Relaxed structures: Fm-3m Pt(111) on I4/mmm Mn2Au(110)

3 cells of Pt(111) on 1 of Mn2Au(110), with [11-2] along [1-10]; the film is strained by +1.3% and −3.0% in the plane and +1.3% along its normal. The learned potential PET-MAD placed the film on the substrate, for up to three pairs of terminations. DFT then relaxed up to 6 Å on each side of the interface, with the rest of the substrate held and the rest of the film rigid, and the same atoms of each slab alone.

The interface (Au5Mn10Pt18), relaxed in r2SCAN+rVV10:
33
Lattice="4.6756 0 0 -2.3378 4.2267 0 0 0 38.4" pbc="T T F"
Au 0 0 7.683
Mn 2.338 1.426 7.683
Mn 0 2.801 7.683
Au 2.338 0 10.021
Mn 0 1.426 10.021
Mn 2.338 2.801 10.021
Au 0 0 12.358
Mn 2.338 1.426 12.358
Mn 0 2.801 12.358
Au 2.36 0.002 14.721
Mn 0.019 1.439 14.661
Mn 2.355 2.789 14.66
Au 4.645 0.001 16.897
Mn 2.301 1.421 17.09
Mn -0.037 2.809 17.085
Pt 1.624 0.006 19.228
Pt -0.729 1.427 19.218
Pt 1.609 2.812 19.218
Pt 3.181 0.002 21.551
Pt 0.848 1.418 21.558
Pt -1.487 2.815 21.559
Pt 2.431 1.403 23.849
Pt -2.246 4.225 23.832
Pt 0.093 2.814 23.854
Pt -0.66 1.39 26.114
Pt 1.678 2.799 26.114
Pt -0.66 4.208 26.114
Pt 0.909 1.39 28.391
Pt -1.429 2.798 28.391
Pt 0.909 4.207 28.391
Pt 2.473 1.392 30.708
Pt 0.135 2.801 30.708
Pt -2.203 4.21 30.708

The strained slab of Fm-3m Pt(111) alone (Pt18), relaxed in r2SCAN+rVV10:
18
Lattice="4.6756 0 0 -2.3378 4.2267 0 0 0 25.6" pbc="T T F"
Pt -0.761 1.396 7.1
Pt 1.576 2.803 7.1
Pt -0.761 4.213 7.1
Pt 0.832 1.382 9.404
Pt -1.506 2.791 9.404
Pt 0.832 4.2 9.403
Pt 2.431 1.394 11.674
Pt 0.093 2.803 11.674
Pt -2.245 4.212 11.674
Pt -0.658 1.4 13.937
Pt 1.68 2.809 13.937
Pt -0.658 4.218 13.937
Pt 0.911 1.399 16.214
Pt -1.427 2.808 16.214
Pt 0.911 4.217 16.214
Pt 2.474 1.401 18.531
Pt 0.137 2.81 18.531
Pt -2.201 4.219 18.531
